Relaxed crystal structures

LaBeN2 (I-42d), relaxed in r2SCAN:
{"group": "I-42d", "cell": {"a": 5.469, "c": 6.457}, "sites": [["Be", "4a", 0, 0, 0], ["La", "4b", 0, 0, 0.5], ["N", "8d", 0.1426, 0.25, 0.125]]}

LaBeON (I212121), relaxed in r2SCAN:
{"group": "I2_12_12_1", "cell": {"a": 5.277, "b": 5.383, "c": 6.747}, "sites": [["Be", "4c", 0, 0.25, 0.1314], ["La", "4c", 0, 0.25, 0.6194], ["N", "4a", 0.8472, 0, 0.25], ["O", "4b", 0.25, 0.106, 0]]}

La2B3N3 (Imm2), relaxed in r2SCAN:
{"group": "Imm2", "cell": {"a": 3.777, "b": 14.324, "c": 3.872}, "sites": [["La", "4d", 0, 0.3462, 0], ["B", "4d", 0, 0.0756, -0.0262], ["N", "4d", 0, 0.1744, 0.0268], ["N", "2a", 0, 0, 0.2577], ["B", "2a", 0, 0, 0.6345]]}

La3B2N3 (P2/m), relaxed in r2SCAN:
{"group": "P2/m", "cell": {"a": 4.023, "b": 3.725, "c": 9.062, "beta": 97.36}, "sites": [["La", "1a", 0, 0, 0], ["La", "2n", 0.6082, 0.5, 0.3109], ["B", "2m", 0.1452, 0, 0.4362], ["N", "1g", 0.5, 0, 0.5], ["N", "2m", 0.0654, 0, 0.2722]]}

La3B2N3 (P2/m), relaxed in PBEsol:
{"group": "P2/m", "cell": {"a": 3.987, "b": 3.652, "c": 8.987, "beta": 97.53}, "sites": [["La", "1a", 0, 0, 0], ["La", "2n", 0.6065, 0.5, 0.3108], ["B", "2m", 0.1445, 0, 0.4355], ["N", "1g", 0.5, 0, 0.5], ["N", "2m", 0.0662, 0, 0.27]]}

La3B2N3 (Cm), relaxed in r2SCAN:
{"group": "Cm", "cell": {"a": 12.529, "b": 3.708, "c": 6.41, "beta": 120.34}, "sites": [["La", "2a", 0.5, 0, 0.5], ["La", "2a", 0.6857, 0, 0.1813], ["La", "2a", 0.2969, 0, 0.7712], ["B", "2a", -0.0037, 0, 0.8412], ["B", "2a", -0.0053, 0, 0.1205], ["N", "2a", 0.1191, 0, 0.8555], ["N", "2a", 0.88, 0, 0.6005], ["N", "2a", 0.1048, 0, 0.354]]}

La2B3N3 (P-62m), relaxed in r2SCAN:
{"group": "P-62m", "cell": {"a": 6.215, "c": 3.398}, "sites": [["La", "2d", "1/3", "2/3", 0.5], ["B", "3f", 0.1611, 0, 0], ["N", "3f", 0.3851, 0, 0]]}

LaBeN2 (Immm), relaxed in r2SCAN:
{"group": "Immm", "cell": {"a": 3.908, "b": 3.725, "c": 14.483}, "sites": [["La", "4i", 0, 0, 0.3453], ["Be", "4i", 0, 0, 0.0728], ["N", "4i", 0, 0, 0.1813], ["N", "4e", 0.3204, 0, 0]]}

LaBeN2 (C2/m), relaxed in r2SCAN:
{"group": "I2/m", "cell": {"a": 3.913, "b": 14.417, "c": 3.72, "beta": 90.26}, "sites": [["La", "4g", 0, 0.3467, 0], ["Be", "4g", 0, 0.072, 0], ["N", "4g", 0, 0.1811, 0], ["N", "4i", 0.3216, 0, 0.044]]}
